Relaxed crystal structures

Pd3Pt2Sb2 (Ibam), relaxed in r2SCAN:
{"group": "Ibam", "cell": {"a": 6.894, "b": 12.507, "c": 5.577}, "sites": [["Pd", "4a", 0, 0, 0.25], ["Pd", "8j", 0.1612, 0.4136, 0], ["Pt", "8g", 0, 0.2306, 0.25], ["Sb", "8j", 0.2306, 0.6248, 0]]}

Zr3Pt3Sb4 (I-43d), relaxed in r2SCAN:
{"group": "I-43d", "cell": {"a": 9.447}, "sites": [["Zr", "12a", 0.375, 0, 0.25], ["Pt", "12b", 0.875, 0, 0.25], ["Sb", "16c", 0.0903, 0.0903, 0.0903]]}

Ti3Pt4Sb4 (I-42m), relaxed in r2SCAN:
{"group": "I-42m", "cell": {"a": 6.207, "c": 12.183}, "sites": [["Ti", "2b", 0, 0, 0.5], ["Ti", "4d", 0, 0.5, 0.25], ["Pt", "8i", 0.268, 0.268, 0.1309], ["Sb", "4c", 0, 0.5, 0], ["Sb", "4e", 0, 0, 0.2315]]}

Hf3Pt4Sb4 (I-42m), relaxed in r2SCAN:
{"group": "I-42m", "cell": {"a": 6.36, "c": 12.473}, "sites": [["Hf", "2b", 0, 0, 0.5], ["Hf", "4d", 0, 0.5, 0.25], ["Pt", "8i", 0.2655, 0.2655, 0.1312], ["Sb", "4c", 0, 0.5, 0], ["Sb", "4e", 0, 0, 0.2335]]}

K2PtSb2 (Cmmm), relaxed in r2SCAN:
{"group": "Cmmm", "cell": {"a": 5.91, "b": 12.37, "c": 4.386}, "sites": [["K", "4i", 0, 0.3499, 0], ["Pt", "2a", 0, 0, 0], ["Sb", "4j", 0, 0.1209, 0.5]]}

Th3Pt4Sb4 (I-42m), relaxed in r2SCAN:
{"group": "I-42m", "cell": {"a": 6.769, "c": 13.295}, "sites": [["Th", "2b", 0, 0, 0.5], ["Th", "4d", 0, 0.5, 0.25], ["Pt", "8i", 0.2623, 0.2623, 0.1321], ["Sb", "4c", 0, 0.5, 0], ["Sb", "4e", 0, 0, 0.2361]]}

Ti3Pt4Sb4 (Amm2), relaxed in r2SCAN:
{"group": "Amm2", "cell": {"a": 4.396, "b": 8.745, "c": 12.213}, "sites": [["Ti", "2a", 0, 0, 0.5], ["Ti", "4e", 0.5, 0.2485, 0.25], ["Pt", "2b", 0.5, 0, 0.1357], ["Pt", "2b", 0.5, 0, 0.6234], ["Pt", "4d", 0, 0.266, 0.8704], ["Sb", "2a", 0, 0, 0.2387], ["Sb", "2a", 0, 0, 0.7585], ["Sb", "4e", 0.5, 0.2366, -0.0004]]}

Ti3Pt4Sb4 (R3m), relaxed in r2SCAN:
{"group": "R3m", "cell": {"a": 4.352, "c": 43.2}, "sites": [["Ti", "3a", 0, 0, 0.25], ["Ti", "3a", 0, 0, 0.4989], ["Ti", "3a", 0, 0, 0.7457], ["Pt", "3a", 0, 0, 0.0631], ["Pt", "3a", 0, 0, 0.3071], ["Pt", "3a", 0, 0, 0.563], ["Pt", "3a", 0, 0, 0.8099], ["Sb", "3a", 0, 0, 0.123], ["Sb", "3a", 0, 0, 0.3692], ["Sb", "3a", 0, 0, 0.6277], ["Sb", "3a", 0, 0, 0.8734]]}
